Relaxed structures: P21/m Bi2In4S9(100) on P4mm BaTiO3(100)

1 cell of Bi2In4S9(100) on 4 of BaTiO3(100), with [010] along [010]; the film is strained by +1.3% and −0.6% in the plane and −0.2% along its normal. The learned potential PET-MAD placed the film on the substrate, for up to three pairs of terminations. DFT then relaxed up to 6 Å on each side of the interface, with the rest of the substrate held and the rest of the film rigid, and the same atoms of each slab alone.

The interface (20 Ba, 8 Bi, 16 In, 60 O, 36 S and 20 Ti atoms), relaxed in r2SCAN+rVV10:
160
Lattice="3.9762 0 0 0 16.1516 0 0 0 60.48" pbc="T T F"
O 0.096 1.929 7.75
O 0.096 5.967 7.75
O 0.096 10.005 7.75
O 0.096 14.043 7.75
O 2.035 3.887 7.772
O 2.035 7.925 7.772
O 2.035 11.963 7.772
O 2.035 16.001 7.772
Ti 1.912 2.096 7.882
Ti 1.912 6.134 7.882
Ti 1.912 10.172 7.882
Ti 1.912 14.21 7.882
Ba 3.957 0.009 9.683
Ba 3.957 4.047 9.683
Ba 3.957 8.084 9.683
Ba 3.957 12.122 9.683
O 2.011 1.966 9.762
O 2.011 6.004 9.762
O 2.011 10.042 9.762
O 2.011 14.08 9.762
O 0.048 1.962 11.75
O 0.048 6 11.75
O 0.048 10.038 11.75
O 0.048 14.076 11.75
Ti 1.919 2.101 11.767
O 2.007 3.935 11.752
Ti 1.919 6.139 11.767
O 2.007 7.973 11.752
Ti 1.919 10.177 11.767
O 2.007 12.011 11.752
Ti 1.919 14.215 11.767
O 2.007 16.049 11.752
Ba 0 0.013 13.735
O 1.988 1.974 13.735
Ba 0 4.051 13.735
O 1.988 6.012 13.735
Ba 0 8.088 13.735
O 1.988 10.05 13.735
Ba 0 12.126 13.735
O 1.988 14.088 13.735
O 0 1.974 15.723
Ti 1.988 2.087 15.723
O 1.988 3.953 15.723
O 0 6.012 15.723
Ti 1.988 6.125 15.723
O 1.988 7.991 15.723
O 0 10.05 15.723
Ti 1.988 10.163 15.723
O 1.988 12.029 15.723
O 0 14.088 15.723
Ti 1.988 14.201 15.723
O 1.988 16.067 15.723
Ba 0 0.013 17.711
O 1.988 1.974 17.711
Ba 0 4.051 17.711
O 1.988 6.012 17.711
Ba 0 8.088 17.711
O 1.988 10.05 17.711
Ba 0 12.126 17.711
O 1.988 14.088 17.711
O 0 1.974 19.7
Ti 1.988 2.087 19.7
O 1.988 3.953 19.7
O 0 6.012 19.7
Ti 1.988 6.125 19.7
O 1.988 7.991 19.7
O 0 10.05 19.7
Ti 1.988 10.163 19.7
O 1.988 12.029 19.7
O 0 14.088 19.7
Ti 1.988 14.201 19.7
O 1.988 16.067 19.7
Ba 0 0.005 21.668
O 1.989 1.97 21.654
Ba 0 4.046 21.671
O 1.989 6.011 21.663
Ba 0 8.084 21.672
O 1.989 10.048 21.653
Ba 0 12.122 21.667
O 1.988 14.085 21.655
O 0.002 1.976 23.687
Ti 1.987 2.059 23.723
O 1.989 3.965 23.702
O 0.002 6.019 23.696
Ti 1.989 6.111 23.731
O 1.989 8.009 23.701
O 0.003 10.071 23.684
Ti 1.985 10.148 23.727
O 1.989 12.054 23.694
O 3.975 14.093 23.697
Ti 1.991 14.176 23.729
O 1.988 16.075 23.69
Ba 0 0.007 25.588
O 1.99 1.928 25.589
Ba 0 4.052 25.572
O 1.993 6.003 25.616
Ba 0.001 8.094 25.6
O 1.991 10.068 25.595
Ba 3.976 12.122 25.586
O 1.987 14.082 25.609
S 1.961 3.611 28.442
S 0.081 7.422 28.849
In 2.057 6.033 29.301
In 3.952 2.982 29.876
S 3.895 0.569 30.312
S 3.88 5.069 31.176
In 1.902 0.208 31.959
S 1.874 13.812 31.979
S 1.844 2.479 33.063
In 3.823 4.007 33.455
Bi 3.852 8.13 33.516
Bi 3.86 13.447 33.809
S 1.862 5.933 33.909
S 1.865 9.91 33.859
S 3.854 16.018 33.986
S 3.856 3.777 36.038
S 1.864 13.926 35.956
Bi 1.86 0.348 36.141
S 3.853 7.867 36.102
Bi 1.869 5.534 36.48
In 1.864 9.712 36.532
S 3.853 11.301 36.634
In 3.856 13.439 37.938
S 3.853 16.028 37.945
S 1.867 9.13 39.046
S 3.854 5.815 39.11
S 1.866 2.64 39.152
S 1.867 13.28 39.554
In 3.854 1.767 40.358
In 3.854 8.008 40.432
In 1.866 4.884 40.604
In 1.866 11.123 40.696
S 3.854 15.758 41.492
S 1.866 7.073 41.925
S 3.853 10.238 41.898
S 3.855 3.765 41.994
S 1.865 13.01 43.1
In 1.865 15.595 43.108
S 1.867 1.591 44.402
In 3.856 3.178 44.504
Bi 3.855 7.343 44.552
S 1.869 5.028 44.934
Bi 3.857 12.543 44.912
S 1.866 9.1 44.998
S 3.853 15.116 45.084
S 1.864 13.069 47.023
S 3.855 6.985 47.124
S 3.853 3.004 47.162
Bi 1.858 15.622 47.242
Bi 1.866 4.785 47.498
In 1.864 8.935 47.611
S 3.852 10.499 47.707
In 3.854 12.645 49.048
S 3.85 15.204 49.043
S 1.866 7.957 49.919
S 1.865 12.328 50.657
In 1.868 9.979 51.361
In 3.852 6.98 51.809
S 1.863 5.702 52.443
S 3.857 9.394 52.756

The strained slab of P21/m Bi2In4S9(100) alone (8 Bi, 16 In and 36 S atoms), relaxed in r2SCAN+rVV10:
60
Lattice="3.9762 0 0 0 16.1516 0 0 0 38.4" pbc="T T F"
S 1.673 3.452 6.944
S 3.45 7.169 7.267
In 1.477 5.882 7.841
In 3.66 2.893 8.354
S 3.762 0.544 9.068
S 3.806 4.901 9.806
In 1.782 0.216 10.671
S 1.856 13.809 10.673
S 1.916 2.365 12.009
In 3.924 3.925 12.103
Bi 3.867 8.082 12.226
Bi 3.852 13.402 12.478
S 1.878 5.889 12.591
S 1.874 9.872 12.565
S 3.864 15.951 12.702
S 1.871 13.895 14.641
S 3.863 3.745 14.723
Bi 1.867 0.317 14.826
S 3.86 7.835 14.787
Bi 1.876 5.503 15.165
In 1.871 9.68 15.218
S 3.86 11.27 15.319
In 3.863 13.408 16.623
S 3.86 15.996 16.63
S 1.874 9.098 17.731
S 1.873 2.608 17.837
S 3.861 5.784 17.795
S 1.875 13.248 18.239
In 3.861 1.735 19.043
In 3.862 7.977 19.117
In 1.874 4.853 19.289
In 1.873 11.091 19.381
S 3.862 15.726 20.177
S 1.873 7.041 20.61
S 3.86 10.206 20.583
S 3.862 3.733 20.68
S 1.872 12.978 21.785
In 1.873 15.563 21.794
S 1.874 1.56 23.088
In 3.863 3.147 23.189
Bi 3.863 7.312 23.238
S 1.876 4.997 23.619
Bi 3.864 12.512 23.597
S 1.873 9.068 23.684
S 3.86 15.084 23.769
S 1.871 13.038 25.708
S 3.86 2.972 25.847
S 3.862 6.953 25.809
Bi 1.865 15.591 25.927
Bi 1.874 4.754 26.183
In 1.871 8.903 26.297
S 3.859 10.467 26.393
In 3.861 12.613 27.733
S 3.857 15.172 27.728
S 1.873 7.926 28.604
S 1.872 12.296 29.343
In 1.875 9.947 30.046
In 3.859 6.948 30.494
S 1.87 5.67 31.129
S 3.864 9.363 31.442

The interface (20 Ba, 8 Bi, 16 In, 60 O, 36 S and 20 Ti atoms), relaxed in r2SCAN+rVV10:
160
Lattice="3.9762 0 0 0 16.1516 0 0 0 57.6" pbc="T T F"
O 1.981 1.968 6.617
O 1.981 6.006 6.617
O 1.981 10.044 6.617
O 1.981 14.082 6.617
Ba 0.01 0.02 6.662
Ba 0.01 4.058 6.662
Ba 0.01 8.096 6.662
Ba 0.01 12.134 6.662
O 3.968 1.98 8.527
Ti 2.004 2.074 8.51
O 1.986 3.969 8.52
O 3.968 6.018 8.527
Ti 2.004 6.112 8.51
O 1.986 8.007 8.52
O 3.968 10.056 8.527
Ti 2.004 10.15 8.51
O 1.986 12.045 8.52
O 3.968 14.093 8.527
Ti 2.004 14.188 8.51
O 1.986 16.083 8.52
Ba 0.004 0.014 10.567
O 1.986 1.972 10.557
Ba 0.004 4.052 10.567
O 1.986 6.01 10.557
Ba 0.004 8.089 10.567
O 1.986 10.048 10.557
Ba 0.004 12.127 10.567
O 1.986 14.086 10.557
O 0 1.974 12.527
Ti 1.988 2.087 12.527
O 1.988 3.953 12.527
O 0 6.012 12.527
Ti 1.988 6.125 12.527
O 1.988 7.991 12.527
O 0 10.05 12.527
Ti 1.988 10.163 12.527
O 1.988 12.029 12.527
O 0 14.088 12.527
Ti 1.988 14.201 12.527
O 1.988 16.067 12.527
Ba 0 0.013 14.516
O 1.988 1.974 14.516
Ba 0 4.051 14.516
O 1.988 6.012 14.516
Ba 0 8.088 14.516
O 1.988 10.05 14.516
Ba 0 12.126 14.516
O 1.988 14.088 14.516
O 0 1.974 16.504
Ti 1.988 2.087 16.504
O 1.988 3.953 16.504
O 0 6.012 16.504
Ti 1.988 6.125 16.504
O 1.988 7.991 16.504
O 0 10.05 16.504
Ti 1.988 10.163 16.504
O 1.988 12.029 16.504
O 0 14.088 16.504
Ti 1.988 14.201 16.504
O 1.988 16.067 16.504
Ba 0 0.013 18.492
O 1.988 1.974 18.492
Ba 0 4.051 18.492
O 1.988 6.012 18.492
Ba 0 8.088 18.492
O 1.988 10.05 18.492
Ba 0 12.126 18.492
O 1.988 14.088 18.492
Ti 2.031 2.09 20.434
Ti 1.93 14.206 20.443
O 3.939 1.956 20.463
O 1.967 3.919 20.461
O 3.918 6.014 20.47
Ti 2.04 6.152 20.485
O 1.971 7.997 20.503
O 3.967 10.054 20.494
Ti 2.069 10.17 20.51
O 2.003 12.031 20.492
O 0.038 14.084 20.476
O 1.985 16.049 20.459
O 1.903 5.97 22.438
Ba 3.96 0.013 22.505
O 1.958 1.949 22.455
Ba 3.968 4.014 22.477
O 2.078 10.069 22.507
Ba 0.034 12.139 22.517
O 2.013 14.116 22.474
Ba 0.016 8.081 22.569
Ti 2.067 2.054 24.32
Ti 1.901 14.269 24.336
O 3.869 1.951 24.435
O 1.903 3.896 24.396
Ti 2.016 5.925 24.379
O 3.789 5.94 24.355
O 1.979 16.078 24.434
O 0.179 10.021 24.491
Ti 2.042 10.335 24.479
O 2.069 12.088 24.458
O 0.089 14.097 24.451
O 1.821 7.81 24.563
In 0.532 8.341 26.301
S 1.148 5.92 26.929
S 2.495 9.707 26.931
In 3.075 5.718 28.536
S 3.222 3.308 29.011
S 3.483 7.711 29.754
S 1.338 0.388 30.599
In 1.251 2.952 30.632
S 1.379 5.112 31.948
In 3.372 6.701 32.001
Bi 3.351 10.824 32.157
Bi 3.333 16.13 32.416
S 1.384 8.658 32.526
S 1.369 12.629 32.487
S 3.344 2.531 32.624
S 1.364 0.501 34.565
S 3.355 6.503 34.646
S 3.352 10.593 34.711
Bi 1.36 3.075 34.75
Bi 1.369 8.261 35.088
In 1.364 12.438 35.141
S 3.353 14.028 35.242
In 3.356 0.014 36.547
S 3.352 2.603 36.554
S 3.354 8.542 37.718
S 1.366 11.856 37.655
S 1.365 5.367 37.761
S 1.367 16.006 38.163
In 3.353 4.493 38.967
In 3.354 10.735 39.041
In 1.366 7.611 39.213
In 1.365 13.849 39.305
S 3.354 2.333 40.101
S 1.365 9.799 40.533
S 3.353 12.964 40.507
S 3.354 6.491 40.603
In 1.365 2.17 41.717
S 1.365 15.736 41.708
S 1.367 4.318 43.011
In 3.355 5.905 43.113
Bi 3.355 10.07 43.161
S 1.368 7.755 43.542
Bi 3.357 15.27 43.52
S 1.365 11.826 43.607
S 3.352 1.691 43.693
S 1.364 15.796 45.631
S 3.354 9.711 45.733
S 3.352 5.73 45.771
Bi 1.358 2.197 45.851
Bi 1.366 7.512 46.107
In 1.364 11.662 46.22
S 3.351 13.226 46.316
S 3.349 1.778 47.652
In 3.353 15.371 47.656
S 1.366 10.684 48.528
S 1.364 15.055 49.266
In 1.368 12.705 49.97
In 3.351 9.706 50.418
S 1.363 8.428 51.052
S 3.356 12.121 51.365
